Relaxed structures: P21/m ZrSe3(001) on Fd-3m Si(110)

1 cell of ZrSe3(001) on 1 of Si(110), with [010] along [1-10]; the film is strained by +2.1% and +0.2% in the plane and −0.4% along its normal. The learned potential PET-MAD placed the film on the substrate, for up to three pairs of terminations. DFT then relaxed up to 6 Å on each side of the interface, with the rest of the substrate held and the rest of the film rigid, and the same atoms of each slab alone.

The interface (2 H, 18 Se, 24 Si and 6 Zr atoms), relaxed in r2SCAN+rVV10:
50
Lattice="3.8403 0 0 0 5.431 0 0 0 64" pbc="T T F"
H 0.008 2.223 7.318
H 1.932 4.58 7.317
Si 1.927 0.02 8.533
Si 0.008 1.355 8.534
Si 0.006 2.723 10.434
Si 1.927 4.077 10.432
Si 1.922 0.004 12.347
Si 0.004 1.359 12.346
Si 0 2.716 14.261
Si 1.92 4.073 14.261
Si 1.92 0 16.181
Si 0 1.358 16.181
Si 0 2.716 18.101
Si 1.92 4.073 18.101
Si 1.92 0 20.021
Si 0 1.358 20.021
Si 0 2.716 21.941
Si 1.92 4.073 21.941
Si 1.92 0 23.861
Si 0 1.358 23.861
Si 3.84 2.718 25.783
Si 1.921 4.069 25.782
Si 1.913 0.015 27.689
Si 0.007 1.337 27.687
Si 3.816 2.734 29.534
Si 1.942 4.047 29.535
Se 3.007 2.004 31.721
Se 2.744 4.766 31.727
Zr 0.955 3.383 33.292
Se 0.954 0.668 34.281
Se 2.875 3.382 35.255
Zr 2.874 0.667 36.25
Se 0.941 1.821 37.886
Se 0.966 4.928 37.856
Se 2.87 0.356 41.128
Se 2.877 3.46 41.092
Zr 0.954 4.615 42.731
Se 0.954 1.902 43.704
Se 2.874 4.617 44.699
Zr 2.874 1.904 45.673
Se 0.966 0.734 47.279
Se 0.941 3.058 47.309
Se 2.877 4.697 50.516
Se 2.87 1.593 50.551
Zr 0.954 0.421 52.154
Se 0.953 3.138 53.139
Se 2.875 0.424 54.113
Zr 2.872 3.142 55.103
Se 0.962 1.97 56.714
Se 0.941 4.309 56.715

The strained slab of P21/m ZrSe3(001) alone (18 Se and 6 Zr atoms), relaxed in r2SCAN+rVV10:
24
Lattice="3.8403 0 0 0 5.431 0 0 0 38.4" pbc="T T F"
Se 2.874 2.204 6.692
Se 2.87 4.552 6.707
Zr 0.952 3.372 8.313
Se 0.951 0.658 9.289
Se 2.872 3.371 10.281
Zr 2.872 0.657 11.254
Se 0.939 1.811 12.89
Se 0.963 4.918 12.86
Se 2.868 0.345 16.132
Se 2.875 3.45 16.096
Zr 0.951 4.604 17.735
Se 0.952 1.892 18.709
Se 2.872 4.607 19.704
Zr 2.872 1.893 20.677
Se 0.963 0.724 22.283
Se 0.939 3.048 22.313
Se 2.875 4.687 25.52
Se 2.868 1.582 25.556
Zr 0.951 0.41 27.158
Se 0.951 3.128 28.143
Se 2.872 0.414 29.118
Zr 2.87 3.132 30.108
Se 0.96 1.959 31.718
Se 0.939 4.298 31.72
